Relaxed crystal structures

Mg6Se5S (C2/m), relaxed in HSE06:
{"group": "C2/m", "cell": {"a": 6.64, "b": 11.501, "c": 6.636, "beta": 109.46}, "sites": [["Mg", "4i", 0.2576, 0, 0.7464], ["Mg", "8j", 0.2445, 0.3377, 0.7466], ["Se", "2a", 0, 0, 0], ["Se", "4g", 0, 0.333, 0], ["Se", "4h", 0, 0.1669, 0.5], ["S", "2d", 0, 0.5, 0.5]]}

Be4Se3S (I-42m), relaxed in HSE06:
{"group": "I-42m", "cell": {"a": 5.075, "c": 10.138}, "sites": [["S", "2a", 0, 0, 0], ["Se", "2b", 0, 0, 0.5], ["Se", "4d", 0, 0.5, 0.25], ["Be", "8i", 0.2407, 0.2407, 0.1216]]}

B2SeS (P21/m), relaxed in HSE06:
{"group": "P2_1/m", "cell": {"a": 5.445, "b": 3.146, "c": 8.34, "beta": 103.67}, "sites": [["B", "2e", 0.2796, 0.25, 0.1046], ["B", "2e", 0.2047, 0.25, 0.8958], ["S", "2e", 0.9916, 0.25, 0.2037], ["Se", "2e", 0.5052, 0.25, 0.7805]]}

B3Se2S (C2/m), relaxed in HSE06:
{"group": "C2/m", "cell": {"a": 18.226, "b": 3.174, "c": 9.425, "beta": 126.41}, "sites": [["B", "4i", 0.9458, 0, 0.9706], ["B", "4i", 0.3509, 0, 0.1026], ["B", "4i", 0.2803, 0, 0.879], ["Se", "4i", 0.9405, 0, 0.188], ["Se", "4i", 0.3689, 0, 0.8103], ["S", "4i", 0.2989, 0, 0.2296]]}

Be4Se3S (Pmn21), relaxed in HSE06:
{"group": "Pmn2_1", "cell": {"a": 7.157, "b": 6.194, "c": 5.896}, "sites": [["S", "2a", 0, 0.8316, 0], ["Se", "2a", 0, 0.1627, 0.5004], ["Se", "4b", 0.2494, 0.3319, 0.0002], ["Be", "2a", 0, 0.8304, 0.3602], ["Be", "2a", 0, 0.1525, 0.879], ["Be", "4b", 0.2587, 0.328, 0.3787]]}

B3Se2S (C2/m), relaxed in HSE06:
{"group": "C2/m", "cell": {"a": 5.503, "b": 9.532, "c": 8.315, "beta": 102.51}, "sites": [["B", "4i", 0.0243, 0, 0.1039], ["B", "8j", 0.0392, 0.3389, 0.104], ["S", "4i", 0.7333, 0, 0.2008], ["Se", "8j", 0.7381, 0.333, 0.2187]]}

B3SeS2 (C2/m), relaxed in HSE06:
{"group": "C2/m", "cell": {"a": 5.383, "b": 9.324, "c": 8.248, "beta": 102.17}, "sites": [["B", "4i", 0.0437, 0, 0.1049], ["B", "8j", 0.0293, 0.3281, 0.1051], ["Se", "4i", 0.7386, 0, 0.2237], ["S", "8j", 0.7332, 0.3336, 0.2048]]}

B2SeS (Cm), relaxed in HSE06:
{"group": "Cm", "cell": {"a": 18.086, "b": 3.139, "c": 9.345, "beta": 125.67}, "sites": [["B", "2a", 0.9458, 0, 0.9706], ["B", "2a", 0.0541, 0, 0.0266], ["B", "2a", 0.3551, 0, 0.1121], ["B", "2a", 0.6535, 0, 0.9002], ["B", "2a", 0.2884, 0, 0.8885], ["B", "2a", 0.7213, 0, 0.1237], ["Se", "2a", 0.9449, 0, 0.1969], ["Se", "2a", 0.0631, 0, 0.8117], ["Se", "2a", 0.6298, 0, 0.1882], ["S", "2a", 0.3001, 0, 0.2354], ["S", "2a", 0.709, 0, 0.7768], ["S", "2a", 0.375, 0, 0.8313]]}

Al3Se2S (C2/m), relaxed in HSE06:
{"group": "C2/m", "cell": {"a": 6.404, "b": 11.092, "c": 9.292, "beta": 102.7}, "sites": [["Al", "4i", 0.0393, 0, 0.142], ["Al", "8j", 0.0484, 0.3366, 0.142], ["S", "4i", 0.7476, 0, 0.2523], ["Se", "8j", 0.7527, 0.3332, 0.2703]]}

B2SeS (P-1), relaxed in HSE06:
{"group": "P-1", "cell": {"a": 9.163, "b": 6.275, "c": 9.077, "alpha": 99.29, "beta": 123.58, "gamma": 80.12}, "sites": [["B", "2i", 0.8938, 0.0237, 0.9702], ["B", "2i", 0.8915, 0.5161, 0.9705], ["B", "2i", 0.6953, 0.8423, 0.1004], ["B", "2i", 0.705, 0.3562, 0.1064], ["B", "2i", 0.5692, 0.8348, 0.8758], ["B", "2i", 0.5806, 0.3218, 0.8818], ["Se", "2i", 0.8734, 0.0736, 0.1928], ["S", "2i", 0.8575, 0.5784, 0.1717], ["Se", "2i", 0.7512, 0.7687, 0.805], ["S", "2i", 0.7623, 0.2675, 0.8288], ["S", "2i", 0.5776, 0.9043, 0.228], ["Se", "2i", 0.5913, 0.415, 0.2516]]}

B2SeS (P2/m), relaxed in HSE06:
{"group": "P2/m", "cell": {"a": 6.404, "b": 3.136, "c": 7.171, "beta": 96.86}, "sites": [["B", "2m", 0.1258, 0, 0.9713], ["B", "2n", 0.5194, 0.5, 0.1176], ["Se", "2m", 0.3583, 0, 0.2143], ["S", "2n", 0.1838, 0.5, 0.8207]]}
